Relaxed structures: Fm-3m Ag(100) on I4/mmm Ca4As2O(001)

5 cells of Ag(100) on 2 of Ca4As2O(001), with [031] along [1-10]; the film is strained by −0.8% and −0.8% in the plane and +1.0% along its normal. The learned potential PET-MAD placed the film on the substrate, for up to three pairs of terminations. DFT then relaxed up to 6 Å on each side of the interface, with the rest of the substrate held and the rest of the film rigid, and the same atoms of each slab alone.

The interface (Ag30As12Ca24O6), relaxed in r2SCAN+rVV10:
72
Lattice="4.5304 4.5304 0 -4.5304 4.5304 0 0 0 46.08" pbc="T T F"
Ca 0.002 0.004 6.539
Ca 0.002 4.535 6.539
As 2.263 2.263 6.945
As 2.263 6.793 6.945
O -0.001 4.529 9.01
O 4.53 4.529 9.01
Ca -0.003 2.265 9.059
Ca -2.268 4.53 9.057
Ca 2.263 4.53 9.057
Ca -0.003 6.795 9.059
As -2.265 2.265 11.157
As 2.265 2.265 11.157
Ca 0 0 11.687
Ca 0 4.53 11.687
Ca -2.265 2.265 14.102
Ca 2.265 2.265 14.102
As 0 0 14.631
As 0 4.53 14.631
O -2.265 2.265 16.734
Ca 0 2.265 16.734
O 2.265 2.265 16.734
Ca -2.265 4.53 16.734
Ca 2.265 4.53 16.734
Ca 0 6.795 16.734
As 0 0 18.836
As 0 4.53 18.836
Ca -2.265 2.265 19.366
Ca 2.265 2.265 19.366
Ca 0 0 21.781
Ca 0 4.53 21.781
As -2.265 2.265 22.31
As 2.265 2.265 22.31
O 0.001 0.002 24.378
Ca 0.019 2.266 24.394
Ca -2.266 4.513 24.391
O 0 4.532 24.392
Ca 2.266 4.551 24.389
Ca -0.019 6.798 24.386
As -2.266 2.267 26.52
As 2.268 2.272 26.521
Ca -0.001 4.544 26.92
Ca 0 9.056 26.922
Ag 0.93 2.724 29.243
Ag 1.887 5.533 29.209
Ag -0.917 6.481 29.219
Ag -1.871 3.686 29.252
Ag 0.006 0.078 29.694
Ag 0.012 4.611 31.196
Ag -0.905 1.967 31.417
Ag 2.647 3.7 31.409
Ag -2.632 5.517 31.419
Ag 0.913 7.245 31.41
Ag 0.007 0.078 33.438
Ag 0.906 2.804 33.455
Ag -1.799 3.711 33.456
Ag 1.813 5.507 33.455
Ag -0.891 6.415 33.455
Ag -0.899 1.891 35.517
Ag 2.725 3.703 35.517
Ag 0.007 4.609 35.517
Ag -2.711 5.515 35.517
Ag 0.913 7.327 35.517
Ag 0.005 0.078 37.587
Ag 0.911 2.796 37.587
Ag -1.807 3.702 37.587
Ag 1.817 5.514 37.587
Ag -0.901 6.42 37.587
Ag -0.901 1.891 39.617
Ag 2.723 3.703 39.617
Ag 0.005 4.609 39.617
Ag -2.713 5.516 39.617
Ag 0.911 7.328 39.617

The strained slab of Fm-3m Ag(100) alone (Ag30), relaxed in r2SCAN+rVV10:
30
Lattice="4.5304 4.5304 0 -4.5304 4.5304 0 0 0 24" pbc="T T F"
Ag 0.006 0.09 6.869
Ag 0.912 2.808 6.869
Ag -1.806 3.715 6.869
Ag 1.818 5.527 6.869
Ag -0.9 6.433 6.869
Ag -0.9 1.901 8.9
Ag 2.725 3.713 8.9
Ag 0.006 4.62 8.9
Ag -2.712 5.526 8.9
Ag 0.913 7.338 8.9
Ag 0.008 0.089 10.969
Ag 0.914 2.807 10.969
Ag -1.805 3.713 10.969
Ag 1.82 5.526 10.969
Ag -0.898 6.432 10.969
Ag -0.897 1.902 13.031
Ag 2.727 3.714 13.031
Ag 0.009 4.62 13.031
Ag -2.709 5.526 13.031
Ag 0.915 7.338 13.031
Ag 0.007 0.088 15.101
Ag 0.913 2.806 15.101
Ag -1.805 3.712 15.101
Ag 1.819 5.524 15.101
Ag -0.899 6.431 15.101
Ag -0.9 1.902 17.131
Ag 2.725 3.714 17.131
Ag 0.006 4.62 17.131
Ag -2.712 5.526 17.131
Ag 0.912 7.338 17.131
